Relaxed point defects in Y2Ti3O8Cl2 (Pbcn)

Each is one defect in a periodic cell, named by the atoms that it adds and removes. Nearby atoms may have rearranged, and its site needn't be the most stable one. Unless it was free, the lattice is the bulk crystal's, which may come from another functional.

O in place of one Cl atom (Cl15O65Ti24Y16, charge -1), loosely relaxed in r2SCAN:
120
Lattice="0 0 -9.8684 0 -11.2032 0 -14.9211 0 0" pbc="T T T"
Cl -8.765 -6.711 -9.757
Cl -13.669 -1.11 -9.778
Y -10.018 -4.083 -9.745
O -1.155 -6.103 -9.575
O -6.299 -0.512 -9.562
O -6.219 -9.05 -9.531
O -1.238 -3.434 -9.535
Y -12.595 -9.714 -9.311
Ti -12.536 -6.48 -9.23
Ti -9.83 -0.934 -9.222
O -3.923 -10.824 -8.996
O -3.529 -5.214 -9.005
O -3.336 -7.905 -8.687
O -4.131 -2.307 -8.682
Ti -7.443 -10.115 -8.643
Ti -0.006 -4.481 -8.64
O -10.775 -2.305 -8.577
O -11.671 -7.867 -8.491
O -10.824 -10.778 -8.33
O -11.445 -5.175 -8.296
Ti -2.426 -6.496 -8.055
Ti -5.042 -0.901 -8.032
O -8.617 -9.046 -7.725
O -13.83 -6.074 -7.73
O -13.741 -3.423 -7.742
O -8.529 -0.53 -7.689
Y -2.555 -9.68 -7.527
Cl -6.209 -6.69 -7.514
Y -4.933 -4.084 -7.536
Cl -1.213 -1.037 -7.513
Y -9.993 -7.11 -7.259
Cl -8.742 -4.507 -7.291
Y -12.437 -1.378 -7.289
O -13.129 -10.413 -7.243
O -6.295 -10.686 -7.091
O -1.228 -7.744 -7.097
O -1.16 -5.069 -7.109
O -6.213 -2.154 -7.057
Ti -9.806 -10.297 -6.755
Ti -12.529 -4.64 -6.763
O -3.529 -5.969 -6.533
O -3.923 -0.361 -6.527
O -4.157 -8.877 -6.209
Ti -0.023 -6.667 -6.207
O -3.317 -3.274 -6.222
O -10.739 -8.902 -6.139
O -11.625 -3.266 -6.107
Ti -7.447 -1.114 -6.146
O -11.428 -5.967 -5.833
O -10.92 -0.398 -5.84
Ti -5.06 -10.289 -5.56
Ti -2.42 -4.684 -5.575
O -13.718 -7.755 -5.396
O -13.818 -5.08 -5.254
O -8.653 -2.164 -5.264
O -8.56 -10.696 -5.221
Y -12.573 -9.768 -5.17
Cl -1.202 -10.076 -5.084
Y -4.939 -7.108 -5.06
Y -2.524 -1.496 -5.069
Cl -6.209 -4.504 -5.044
Cl -8.743 -6.707 -4.808
Y -10.016 -4.09 -4.802
Cl -13.687 -1.15 -4.848
O -6.242 -9.059 -4.573
O -1.148 -6.119 -4.644
O -1.232 -3.451 -4.595
O -6.301 -0.519 -4.62
Ti -12.525 -6.55 -4.325
Ti -9.876 -0.894 -4.284
O -3.917 -10.822 -4.063
O -3.525 -5.22 -4.064
O -3.314 -7.914 -3.755
O -4.136 -2.31 -3.756
Ti -7.482 -10.101 -3.659
O -11.646 -7.949 -3.72
Ti -0.005 -4.511 -3.714
O -10.775 -2.317 -3.657
O -11.439 -5.249 -3.358
O -10.983 -10.858 -3.346
Ti -2.412 -6.505 -3.111
Ti -5.042 -0.904 -3.108
O -8.713 -9.068 -2.777
O -13.815 -6.138 -2.786
O -13.72 -3.454 -2.823
O -8.568 -0.524 -2.769
Y -2.506 -9.689 -2.601
Cl -6.204 -6.697 -2.579
Y -4.935 -4.082 -2.598
Cl -1.26 -1.091 -2.582
Cl -13.637 -10.109 -2.405
Cl -8.757 -4.531 -2.353
Y -12.381 -1.45 -2.352
Y -10.086 -7.182 -2.327
O -6.311 -10.677 -2.157
O -1.145 -5.082 -2.172
O -1.233 -7.746 -2.129
O -6.221 -2.14 -2.131
Ti -12.531 -4.689 -1.855
Ti -9.959 -10.313 -1.788
O -3.522 -5.97 -1.6
O -3.927 -0.369 -1.594
O -4.126 -8.886 -1.287
O -3.32 -3.278 -1.29
Ti -0.003 -6.701 -1.232
O -11.626 -3.298 -1.2
Ti -7.463 -1.09 -1.235
O -10.855 -8.946 -1.115
O -11.449 -5.997 -0.883
O -10.908 -0.506 -0.891
Ti -5.036 -10.292 -0.64
Ti -2.411 -4.684 -0.65
O -8.559 -10.698 -0.303
O -13.763 -7.741 -0.268
O -13.816 -5.072 -0.323
O -8.625 -2.179 -0.328
Cl -1.222 -10.078 -0.078
Y -4.938 -7.108 -0.14
Cl -6.211 -4.506 -0.115
Y -2.526 -1.5 -0.127

O in place of one Y atom (Cl16O65Ti24Y15, charge +1, atomic moments summing to 1.7 μB), loosely relaxed in r2SCAN:
120
Lattice="0 0 -9.8684 0 -11.2032 0 -14.9211 0 0" pbc="T T T"
Cl -8.722 -6.728 -9.791
Cl -13.738 -1.259 -9.795
O -11.502 -9.096 -9.715
Y -9.99 -4.127 -9.729
O -1.136 -6.078 -9.582
O -6.257 -9.057 -9.511
O -1.239 -3.434 -9.514
O -6.327 -0.518 -9.532
Ti -12.685 -6.427 -9.376
Ti -9.869 -0.956 -9.167
O -3.964 -10.807 -8.98
O -3.519 -5.208 -9.004
O -11.491 -8.045 -8.872
O -3.318 -7.898 -8.699
O -4.144 -2.296 -8.675
Ti -7.46 -10.11 -8.608
Ti -0.043 -4.477 -8.616
O -10.775 -2.393 -8.583
O -11.378 -5.415 -8.274
O -10.936 -10.976 -8.165
Ti -2.414 -6.498 -8.062
Ti -5.037 -0.897 -8.014
O -8.696 -9.055 -7.734
O -13.79 -6.154 -7.741
O -13.684 -3.492 -7.749
O -8.561 -0.523 -7.656
Y -2.542 -9.676 -7.544
Cl -6.211 -6.702 -7.518
Y -4.94 -4.087 -7.533
Cl -1.259 -1.081 -7.495
Cl -13.625 -10.185 -7.269
Cl -8.714 -4.504 -7.293
Y -12.402 -1.512 -7.313
Y -9.92 -7.094 -7.231
O -6.336 -10.679 -7.066
O -1.224 -7.739 -7.076
O -1.123 -5.079 -7.102
O -6.234 -2.134 -7.029
Ti -12.484 -4.749 -6.786
Ti -9.879 -10.304 -6.747
O -3.513 -5.965 -6.543
O -3.949 -0.354 -6.506
O -10.818 -8.866 -6.183
O -4.175 -8.874 -6.217
Ti -0.005 -6.708 -6.178
O -11.595 -3.332 -6.157
O -3.313 -3.277 -6.226
Ti -7.447 -1.085 -6.142
O -11.393 -6.018 -5.798
O -11.013 -0.354 -5.741
Ti -5.064 -10.27 -5.553
Ti -2.417 -4.683 -5.582
O -13.693 -7.763 -5.287
O -13.777 -5.108 -5.269
O -8.622 -10.669 -5.188
O -8.695 -2.138 -5.249
Cl -1.268 -10.078 -5.062
Y -4.959 -7.081 -5.079
Y -2.534 -1.5 -5.061
Cl -6.21 -4.482 -5.036
Cl -13.689 -1.164 -4.859
Y -12.413 -9.721 -4.803
Cl -8.686 -6.727 -4.83
Y -9.991 -4.077 -4.827
O -6.276 -9.032 -4.564
O -1.135 -6.117 -4.648
O -1.218 -3.454 -4.608
O -6.36 -0.477 -4.592
Ti -12.52 -6.547 -4.301
Ti -9.904 -0.935 -4.313
O -3.526 -5.205 -4.077
O -3.96 -10.803 -4.049
O -3.349 -7.897 -3.763
O -4.167 -2.289 -3.757
Ti -7.486 -10.067 -3.671
Ti -14.917 -4.507 -3.734
O -10.822 -2.316 -3.665
O -11.595 -7.926 -3.598
O -11.386 -5.23 -3.373
O -11.013 -10.837 -3.279
Ti -2.44 -6.498 -3.132
Ti -5.066 -0.89 -3.095
O -13.795 -6.1 -2.811
O -13.705 -3.447 -2.829
O -8.778 -9.082 -2.717
O -8.632 -0.535 -2.719
Y -2.534 -9.681 -2.591
Cl -6.219 -6.693 -2.571
Y -4.939 -4.073 -2.601
Cl -1.271 -1.089 -2.598
Cl -13.759 -10.095 -2.478
Y -9.955 -7.036 -2.387
Cl -8.724 -4.49 -2.367
Y -12.443 -1.453 -2.298
O -1.262 -7.747 -2.161
O -1.136 -5.071 -2.185
O -6.362 -10.681 -2.141
O -6.242 -2.147 -2.114
Ti -12.49 -4.657 -1.904
Ti -9.838 -10.524 -1.837
O -3.527 -5.957 -1.606
O -3.965 -0.366 -1.584
O -4.167 -8.878 -1.285
Ti -0.06 -6.671 -1.303
O -3.311 -3.267 -1.295
O -11.591 -3.297 -1.198
Ti -7.429 -1.138 -1.148
O -10.771 -8.858 -0.961
O -11.436 -5.991 -0.923
O -10.866 -0.547 -0.892
Ti -2.422 -4.679 -0.652
Ti -5.064 -10.278 -0.635
O -13.764 -7.642 -0.39
O -8.601 -10.719 -0.254
O -13.763 -5.045 -0.311
O -8.615 -2.204 -0.271
Cl -1.274 -10.114 -0.116
Y -4.947 -7.094 -0.13
Cl -6.207 -4.493 -0.111
Y -2.524 -1.483 -0.132

O in place of one Y atom (Cl16O65Ti24Y15, charge -1), loosely relaxed in r2SCAN:
120
Lattice="0 0 -9.8684 0 -11.2032 0 -14.9211 0 0" pbc="T T T"
O -11.537 -9.045 -9.768
Cl -8.699 -6.664 -9.777
Cl -13.75 -1.295 -9.816
Y -10.004 -4.128 -9.748
O -1.157 -6.083 -9.582
O -6.247 -9.059 -9.508
O -1.259 -3.446 -9.514
O -6.308 -0.527 -9.535
Ti -12.649 -6.5 -9.358
Ti -9.866 -0.961 -9.16
O -3.955 -10.81 -8.97
O -3.534 -5.219 -9.003
O -11.427 -7.945 -8.873
O -3.324 -7.906 -8.694
O -4.137 -2.301 -8.673
Ti -7.457 -10.123 -8.602
Ti -0.023 -4.482 -8.641
O -10.783 -2.399 -8.596
O -11.407 -5.36 -8.292
O -10.91 -11.01 -8.157
Ti -2.414 -6.5 -8.059
Ti -5.039 -0.901 -8.009
O -8.682 -9.066 -7.735
O -13.799 -6.151 -7.745
O -13.711 -3.485 -7.736
O -8.533 -0.538 -7.655
Y -2.521 -9.691 -7.533
Cl -6.21 -6.7 -7.516
Y -4.937 -4.082 -7.534
Cl -1.274 -1.094 -7.503
Cl -13.574 -10.141 -7.256
Y -9.952 -7.13 -7.265
Cl -8.735 -4.509 -7.285
Y -12.436 -1.45 -7.347
O -6.319 -10.68 -7.065
O -1.235 -7.743 -7.074
O -1.136 -5.081 -7.11
O -6.225 -2.143 -7.026
Ti -12.493 -4.719 -6.799
Ti -9.884 -10.327 -6.744
O -3.523 -5.971 -6.54
O -3.948 -0.365 -6.496
O -10.8 -8.888 -6.166
O -4.165 -8.877 -6.215
Ti -0.004 -6.699 -6.19
O -11.599 -3.311 -6.163
O -3.324 -3.281 -6.22
Ti -7.454 -1.097 -6.126
O -11.411 -6.015 -5.822
O -11 -0.366 -5.73
Ti -2.415 -4.687 -5.585
Ti -5.062 -10.276 -5.544
O -13.714 -7.748 -5.291
O -13.796 -5.093 -5.274
O -8.6 -10.687 -5.193
O -8.684 -2.147 -5.233
Cl -1.292 -10.099 -5.059
Y -4.953 -7.097 -5.068
Cl -6.209 -4.497 -5.05
Y -2.528 -1.496 -5.055
Cl -13.673 -1.182 -4.856
Y -12.462 -9.743 -4.821
Cl -8.715 -6.726 -4.843
Y -10.012 -4.068 -4.816
O -1.146 -6.117 -4.65
O -6.265 -9.042 -4.567
O -1.229 -3.453 -4.613
O -6.34 -0.496 -4.593
Ti -12.521 -6.54 -4.313
Ti -9.903 -0.914 -4.271
O -3.531 -5.208 -4.076
O -3.962 -10.803 -4.032
O -3.346 -7.907 -3.758
O -4.163 -2.297 -3.753
Ti -7.493 -10.081 -3.656
Ti -14.916 -4.504 -3.736
O -11.602 -7.917 -3.639
O -10.819 -2.307 -3.647
O -11.412 -5.219 -3.379
O -10.993 -10.823 -3.278
Ti -2.435 -6.502 -3.129
Ti -5.065 -0.893 -3.086
O -8.742 -9.067 -2.752
O -13.813 -6.103 -2.814
O -13.722 -3.445 -2.825
O -8.614 -0.508 -2.71
Y -2.507 -9.693 -2.587
Cl -6.212 -6.699 -2.575
Y -4.944 -4.078 -2.602
Cl -1.296 -1.113 -2.595
Cl -13.716 -10.081 -2.476
Y -9.984 -7.062 -2.372
Cl -8.736 -4.496 -2.378
Y -12.467 -1.411 -2.28
O -1.271 -7.743 -2.157
O -1.154 -5.064 -2.187
O -6.34 -10.677 -2.137
O -6.241 -2.149 -2.118
Ti -12.51 -4.651 -1.886
Ti -9.879 -10.444 -1.777
O -3.535 -5.963 -1.606
O -3.958 -0.377 -1.571
O -4.154 -8.885 -1.281
Ti -0.052 -6.665 -1.294
O -3.33 -3.271 -1.286
O -11.588 -3.295 -1.217
Ti -7.451 -1.132 -1.159
O -10.614 -8.827 -1.006
O -11.45 -5.992 -0.932
O -10.855 -0.54 -0.891
Ti -2.429 -4.682 -0.65
Ti -5.057 -10.288 -0.627
O -13.812 -7.648 -0.358
O -13.781 -5.052 -0.318
O -8.604 -2.221 -0.283
O -8.574 -10.745 -0.249
Cl -1.278 -10.12 -0.118
Y -4.945 -7.104 -0.137
Cl -6.192 -4.49 -0.111
Y -2.505 -1.486 -0.124

O in place of one Y atom (Cl16O65Ti24Y15, charge -3), loosely relaxed in r2SCAN:
120
Lattice="0 0 -9.8684 0 -11.2032 0 -14.9211 0 0" pbc="T T T"
Cl -8.693 -6.682 -9.772
Y -9.988 -4.108 -9.769
O -1.158 -6.087 -9.586
O -6.286 -0.502 -9.564
O -6.215 -9.043 -9.526
O -1.302 -3.466 -9.482
Ti -12.484 -6.67 -9.268
Ti -9.875 -0.896 -9.251
O -3.929 -10.797 -8.989
O -3.539 -5.22 -9.019
O -3.312 -7.893 -8.706
Ti -14.881 -4.483 -8.697
O -4.115 -2.29 -8.701
Ti -7.439 -10.11 -8.619
O -10.748 -2.353 -8.646
O -11.506 -7.854 -8.509
O -11.433 -5.188 -8.342
O -10.87 -10.915 -8.216
Ti -2.398 -6.478 -8.062
O -13.604 -11 -7.998
Ti -5.029 -0.892 -8.041
O -13.805 -6.116 -7.751
O -8.625 -9.052 -7.728
O -13.725 -3.462 -7.719
O -8.504 -0.524 -7.685
Y -4.915 -4.072 -7.552
Y -2.525 -9.668 -7.549
Cl -6.193 -6.691 -7.524
Cl -1.295 -1.068 -7.518
Y -12.386 -1.483 -7.397
Y -9.941 -7.127 -7.262
Cl -8.719 -4.492 -7.306
Cl -13.668 -9.619 -7.165
O -6.287 -10.671 -7.091
O -1.25 -7.715 -7.065
O -1.138 -5.075 -7.115
O -6.201 -2.141 -7.068
Ti -9.858 -10.326 -6.769
Ti -12.471 -4.696 -6.845
O -3.524 -5.949 -6.55
O -3.936 -0.358 -6.52
O -4.147 -8.866 -6.231
Ti -14.912 -6.651 -6.209
O -11.581 -3.306 -6.155
O -3.311 -3.267 -6.239
Ti -7.447 -1.098 -6.159
O -10.702 -8.898 -6.073
O -11.406 -5.986 -5.842
O -10.953 -0.373 -5.776
Ti -5.049 -10.274 -5.56
Ti -2.393 -4.673 -5.593
O -13.709 -7.722 -5.32
O -13.799 -5.078 -5.279
O -8.653 -2.156 -5.272
O -8.545 -10.711 -5.228
Cl -1.299 -10.076 -5.076
Y -4.929 -7.093 -5.077
Cl -6.186 -4.479 -5.064
Y -2.52 -1.484 -5.079
Cl -13.646 -1.065 -4.942
Cl -8.705 -6.681 -4.819
Y -10.006 -4.075 -4.823
Y -12.347 -9.704 -4.732
O -1.144 -6.096 -4.654
O -6.23 -9.046 -4.594
O -1.217 -3.429 -4.634
O -6.285 -0.517 -4.629
Ti -12.516 -6.48 -4.33
Ti -9.851 -0.893 -4.268
O -3.518 -5.198 -4.086
O -3.938 -10.795 -4.049
O -3.324 -7.892 -3.769
O -4.132 -2.298 -3.767
Ti -7.465 -10.112 -3.678
O -11.612 -7.876 -3.665
Ti -14.896 -4.481 -3.737
O -10.774 -2.297 -3.671
O -11.418 -5.2 -3.384
O -10.945 -10.809 -3.323
Ti -2.4 -6.488 -3.129
Ti -5.034 -0.891 -3.102
O -13.678 -3.437 -2.888
O -8.651 -9.055 -2.817
O -13.812 -6.083 -2.823
O -8.538 -0.525 -2.771
Y -2.488 -9.67 -2.597
Cl -6.188 -6.693 -2.594
Y -4.92 -4.073 -2.613
Cl -1.295 -1.085 -2.638
Cl -13.694 -10.092 -2.467
Cl -8.715 -4.473 -2.384
Y -9.986 -7.113 -2.343
Y -12.41 -1.411 -2.32
O -6.291 -10.67 -2.161
O -1.257 -7.72 -2.159
O -1.157 -5.032 -2.197
O -6.205 -2.139 -2.134
Ti -12.511 -4.676 -1.84
Ti -9.915 -10.256 -1.738
O -3.528 -5.953 -1.619
O -3.922 -0.363 -1.584
O -4.13 -8.872 -1.295
Ti -0.002 -6.653 -1.261
O -3.312 -3.259 -1.305
O -10.685 -8.823 -1.202
O -11.558 -3.304 -1.249
Ti -7.458 -1.101 -1.225
O -11.424 -5.994 -0.921
O -10.846 -0.544 -0.933
Ti -2.409 -4.671 -0.661
Ti -5.038 -10.284 -0.641
O -13.789 -7.658 -0.374
O -13.824 -5.02 -0.358
O -8.555 -10.691 -0.282
O -8.577 -2.183 -0.316
Cl -13.881 -1.6 -0.166
Cl -1.242 -10.112 -0.128
Y -4.924 -7.093 -0.148
Cl -6.187 -4.481 -0.125
Y -2.465 -1.488 -0.141

O in place of one Y atom (Cl16O65Ti24Y15, charge +2, atomic moments summing to 2.5 μB), loosely relaxed in r2SCAN:
120
Lattice="0 0 -9.8684 0 -11.2032 0 -14.9211 0 0" pbc="T T T"
Cl -8.718 -6.735 -9.793
Cl -13.752 -1.277 -9.789
O -11.498 -9.106 -9.708
Y -9.987 -4.133 -9.728
O -1.137 -6.073 -9.582
O -6.256 -9.058 -9.512
O -1.235 -3.429 -9.507
O -6.327 -0.516 -9.535
Ti -12.687 -6.44 -9.376
Ti -9.869 -0.961 -9.168
O -3.958 -10.811 -8.991
O -3.52 -5.201 -9.008
O -11.495 -8.056 -8.867
O -3.323 -7.892 -8.702
O -4.145 -2.294 -8.677
Ti -7.459 -10.108 -8.613
Ti -0.041 -4.478 -8.614
O -10.771 -2.399 -8.578
O -11.376 -5.429 -8.275
O -10.951 -10.99 -8.147
Ti -2.419 -6.491 -8.062
Ti -5.04 -0.896 -8.017
O -13.67 -3.497 -7.755
O -8.7 -9.059 -7.733
O -13.791 -6.159 -7.743
O -8.569 -0.519 -7.656
Y -2.557 -9.669 -7.538
Cl -6.218 -6.695 -7.528
Y -4.939 -4.082 -7.528
Cl -1.237 -1.07 -7.491
Cl -13.607 -10.202 -7.327
Cl -8.714 -4.507 -7.298
Y -12.383 -1.539 -7.291
Y -9.912 -7.097 -7.229
O -6.339 -10.679 -7.069
O -1.228 -7.737 -7.08
O -1.12 -5.078 -7.1
O -6.235 -2.13 -7.033
Ti -12.481 -4.768 -6.787
Ti -9.869 -10.305 -6.741
O -3.516 -5.955 -6.544
O -3.947 -0.344 -6.517
O -10.825 -8.872 -6.184
O -4.187 -8.862 -6.218
Ti -0.011 -6.712 -6.178
O -3.305 -3.263 -6.233
O -11.595 -3.346 -6.145
Ti -7.443 -1.085 -6.142
O -11.395 -6.033 -5.795
O -11.01 -0.355 -5.73
Ti -5.07 -10.262 -5.557
Ti -2.416 -4.673 -5.586
O -13.694 -7.776 -5.295
O -13.776 -5.118 -5.271
O -8.697 -2.134 -5.252
O -8.624 -10.668 -5.185
Cl -1.257 -10.064 -5.073
Y -4.971 -7.066 -5.077
Y -2.536 -1.485 -5.08
Cl -6.214 -4.469 -5.038
Y -12.393 -9.724 -4.817
Cl -8.687 -6.736 -4.83
Y -9.977 -4.089 -4.821
Cl -13.675 -1.123 -4.826
O -6.278 -9.029 -4.562
O -1.136 -6.108 -4.649
O -1.219 -3.439 -4.597
O -6.359 -0.474 -4.593
Ti -12.529 -6.555 -4.303
Ti -9.893 -0.936 -4.308
O -3.954 -10.798 -4.061
O -3.525 -5.194 -4.081
O -3.357 -7.885 -3.765
O -4.146 -2.278 -3.755
Ti -7.484 -10.063 -3.666
Ti -14.918 -4.505 -3.736
O -10.806 -2.325 -3.658
O -11.627 -7.951 -3.579
O -11.386 -5.248 -3.372
O -11.042 -10.847 -3.262
Ti -2.445 -6.484 -3.134
Ti -5.06 -0.885 -3.1
O -13.798 -6.103 -2.812
O -13.694 -3.455 -2.834
O -8.789 -9.088 -2.716
O -8.636 -0.533 -2.718
Y -2.561 -9.657 -2.604
Cl -6.221 -6.688 -2.563
Y -4.936 -4.069 -2.608
Cl -1.184 -1.03 -2.588
Cl -13.862 -10.128 -2.464
Y -9.956 -7.043 -2.389
Cl -8.727 -4.498 -2.354
Y -12.406 -1.496 -2.295
O -1.269 -7.743 -2.163
O -1.134 -5.069 -2.185
O -6.36 -10.68 -2.141
O -6.235 -2.14 -2.117
Ti -12.494 -4.68 -1.905
Ti -9.841 -10.524 -1.832
O -3.529 -5.94 -1.608
O -3.945 -0.353 -1.598
O -4.171 -8.872 -1.286
Ti -0.068 -6.673 -1.301
O -3.29 -3.248 -1.308
O -11.599 -3.309 -1.191
Ti -7.427 -1.138 -1.151
O -10.78 -8.862 -0.96
O -11.435 -6.002 -0.919
O -10.873 -0.545 -0.879
Ti -2.418 -4.67 -0.651
Ti -5.064 -10.275 -0.637
O -13.76 -7.659 -0.408
O -8.606 -10.72 -0.255
O -13.764 -5.059 -0.313
O -8.619 -2.2 -0.272
Cl -1.273 -10.11 -0.109
Y -4.953 -7.088 -0.137
Cl -6.21 -4.486 -0.108
Y -2.531 -1.478 -0.115

O in place of one Y atom (Cl16O65Ti24Y15, charge -2, atomic moments summing to 0.8 μB), loosely relaxed in r2SCAN:
120
Lattice="0 0 -9.8684 0 -11.2032 0 -14.9211 0 0" pbc="T T T"
Cl -8.697 -6.693 -9.763
Y -9.977 -4.116 -9.77
O -1.153 -6.077 -9.589
O -6.297 -0.503 -9.565
O -6.226 -9.045 -9.528
O -1.26 -3.446 -9.515
Ti -12.49 -6.656 -9.28
Ti -9.882 -0.91 -9.242
O -3.938 -10.803 -9.003
O -3.525 -5.206 -9.02
O -3.318 -7.883 -8.709
Ti -14.884 -4.487 -8.693
O -4.116 -2.287 -8.701
Ti -7.448 -10.107 -8.617
O -10.733 -2.376 -8.622
O -11.562 -7.864 -8.471
O -11.421 -5.205 -8.337
O -10.956 -10.977 -8.18
Ti -2.399 -6.474 -8.064
O -13.82 -10.902 -7.95
Ti -5.038 -0.893 -8.048
O -13.799 -6.114 -7.753
O -8.657 -9.067 -7.728
O -13.713 -3.465 -7.724
O -8.532 -0.52 -7.687
Y -2.565 -9.661 -7.565
Y -4.913 -4.068 -7.551
Cl -6.194 -6.689 -7.524
Cl -1.259 -1.071 -7.524
Y -12.335 -1.542 -7.356
Cl -13.551 -9.503 -7.283
Y -9.948 -7.136 -7.259
Cl -8.717 -4.504 -7.298
O -6.298 -10.675 -7.092
O -1.229 -7.724 -7.089
O -1.13 -5.077 -7.118
O -6.21 -2.138 -7.072
Ti -9.879 -10.345 -6.765
Ti -12.473 -4.718 -6.849
O -3.518 -5.948 -6.552
O -3.926 -0.349 -6.538
O -4.16 -8.867 -6.235
Ti -14.917 -6.658 -6.205
O -11.588 -3.309 -6.158
O -3.301 -3.262 -6.244
Ti -7.45 -1.096 -6.162
O -10.727 -8.917 -6.074
O -11.399 -5.986 -5.837
O -10.957 -0.39 -5.752
Ti -5.052 -10.279 -5.561
Ti -2.392 -4.669 -5.596
O -13.683 -7.744 -5.356
O -13.792 -5.092 -5.278
O -8.651 -2.159 -5.27
O -8.558 -10.711 -5.229
Cl -1.255 -10.06 -5.114
Y -4.93 -7.095 -5.077
Cl -6.193 -4.48 -5.065
Y -2.522 -1.484 -5.079
Cl -13.664 -1.039 -4.989
Cl -8.702 -6.695 -4.828
Y -10.002 -4.079 -4.824
Y -12.315 -9.711 -4.672
O -1.138 -6.102 -4.661
O -6.231 -9.052 -4.592
O -1.207 -3.43 -4.638
O -6.288 -0.518 -4.635
Ti -12.511 -6.48 -4.325
Ti -9.833 -0.91 -4.253
O -3.921 -10.807 -4.067
O -3.513 -5.193 -4.091
O -3.318 -7.892 -3.776
O -4.131 -2.297 -3.771
Ti -7.468 -10.112 -3.681
Ti -14.894 -4.477 -3.734
O -10.77 -2.307 -3.665
O -11.611 -7.875 -3.648
O -11.415 -5.203 -3.386
O -10.941 -10.826 -3.304
Ti -2.403 -6.485 -3.133
Ti -5.037 -0.895 -3.105
O -13.681 -3.427 -2.874
O -8.652 -9.059 -2.811
O -13.807 -6.081 -2.826
O -8.535 -0.533 -2.768
Y -2.495 -9.663 -2.606
Cl -6.193 -6.691 -2.596
Y -4.919 -4.073 -2.615
Cl -1.27 -1.083 -2.634
Cl -13.703 -10.107 -2.459
Cl -8.712 -4.484 -2.389
Y -9.977 -7.118 -2.34
Y -12.385 -1.423 -2.318
O -6.297 -10.672 -2.165
O -1.252 -7.716 -2.164
O -1.153 -5.028 -2.206
O -6.205 -2.14 -2.135
Ti -12.506 -4.676 -1.839
Ti -9.905 -10.252 -1.727
O -3.521 -5.947 -1.62
O -3.928 -0.359 -1.597
O -4.136 -8.872 -1.301
Ti -0.008 -6.645 -1.268
O -3.31 -3.256 -1.308
O -10.681 -8.824 -1.191
O -11.561 -3.307 -1.235
Ti -7.457 -1.108 -1.224
O -11.42 -5.995 -0.921
O -10.837 -0.548 -0.923
Ti -5.05 -10.277 -0.651
Ti -2.403 -4.663 -0.664
O -13.796 -7.65 -0.369
O -13.814 -5.016 -0.357
O -8.566 -10.697 -0.271
O -8.587 -2.183 -0.311
Y -4.926 -7.091 -0.154
Y -2.492 -1.483 -0.156
Cl -1.256 -10.102 -0.127
Cl -6.191 -4.48 -0.12
Cl -13.76 -1.496 -0.069
